Relaxed structures from a DFT study of a free-standing 1.05 nm thick (110) film of RuAl (Pm-3m); 5 atomic layers, with 7.9 O atoms/nm² adsorbed in an ordered layer on the top face

They can include metastable forms, forms that only their symmetry keeps from distorting, and reference structures, such as a clean host or a free molecule. Many lattices were held, and may come from another functional.

A film (5 Al, 1 O and 5 Ru atoms), relaxed in PBEsol:
11
Lattice="2.983 0 0 0 4.2186 0 0 0 23.4" pbc="T T F"
Ru 0.136 0.026 7.526
Al 1.628 2.133 7.525
Ru 0.136 2.102 9.639
Al 1.627 4.215 9.598
Ru 0.137 4.196 11.693
Al 1.629 2.085 11.752
Al 1.632 4.125 13.727
Ru 0.14 2.066 13.924
Ru 0.145 0.23 15.729
Al 1.642 2.37 16.248
O 0.152 1.789 17.129

A film (5 Al, 1 O and 5 Ru atoms), relaxed in PBEsol:
11
Lattice="2.983 0 0 0 4.2186 0 0 0 23.4" pbc="T T F"
Ru 0.011 0.006 7.492
Al 1.502 2.116 7.463
Al 1.501 0.007 9.577
Ru 0.01 2.117 9.561
Ru 0.007 0.007 11.664
Al 1.498 2.117 11.655
Al 1.496 0.004 13.751
Ru 0.004 2.114 13.778
Al 1.494 2.106 15.749
Ru 2.982 4.216 16.151
O 2.973 4.199 17.863

A film (5 Al, 1 O and 5 Ru atoms), relaxed in PBEsol:
11
Lattice="2.983 0 0 0 4.2186 0 0 0 23.4" pbc="T T F"
Ru 0.005 0.066 7.533
Al 1.496 2.173 7.5
Al 1.496 0.102 9.619
Ru 0.005 2.214 9.6
Ru 0.005 0.092 11.707
Al 1.496 2.206 11.692
Al 1.496 0.094 13.771
Ru 0.005 2.208 13.818
Al 1.497 2.113 15.798
Ru 0.005 0.112 15.996
O 1.497 3.413 17.032

A film (5 Al, 1 O and 5 Ru atoms), relaxed in r2SCAN:
11
Lattice="2.983 0 0 0 4.2186 0 0 0 23.4" pbc="T T F"
Al 1.538 2.099 7.524
Ru 0.046 4.208 7.469
Al 1.538 0.004 9.551
Ru 0.046 2.116 9.618
Ru 0.046 0.032 11.661
Al 1.538 2.143 11.732
Al 1.538 0.097 13.705
Ru 0.046 2.16 13.9
Ru 0.046 4.005 15.711
Al 1.538 1.875 16.226
O 0.046 2.38 17.106

A film (5 Al, 1 O and 5 Ru atoms, net moment 1.7 μB), relaxed in r2SCAN:
11
Lattice="2.983 0 0 0 4.2186 0 0 0 23.4" pbc="T T F"
Ru 0.046 0.002 7.462
Al 1.538 2.112 7.512
Al 1.538 0.014 9.558
Ru 0.046 2.125 9.6
Ru 0.046 0.029 11.663
Al 1.538 2.142 11.714
Al 1.538 0.101 13.695
Ru 0.046 2.162 13.912
Ru 0.046 3.989 15.71
Al 1.538 1.854 16.256
O 0.046 2.372 17.122

A film (5 Al, 1 O and 5 Ru atoms), relaxed in r2SCAN:
11
Lattice="2.983 0 0 0 4.2186 0 0 0 23.4" pbc="T T F"
Al 1.428 2.099 7.55
Ru 2.919 4.208 7.522
Ru 2.919 2.076 9.63
Al 1.428 4.19 9.633
Al 1.428 2.08 11.725
Ru 2.919 4.193 11.738
Al 1.428 4.183 13.805
Ru 2.919 2.069 13.863
Al 1.428 2.176 15.827
Ru 2.919 4.18 16.059
O 1.428 0.918 17.08

A film (5 Al, 1 O and 5 Ru atoms, net moment 0.8 μB), relaxed in r2SCAN:
11
Lattice="2.983 0 0 0 4.2186 0 0 0 23.4" pbc="T T F"
Al 1.428 2.095 7.535
Ru 2.919 4.203 7.534
Ru 2.919 2.074 9.616
Al 1.428 4.187 9.65
Al 1.428 2.08 11.721
Ru 2.919 4.194 11.742
Al 1.428 4.184 13.805
Ru 2.919 2.069 13.863
Al 1.428 2.179 15.827
Ru 2.919 4.183 16.059
O 1.428 0.921 17.079
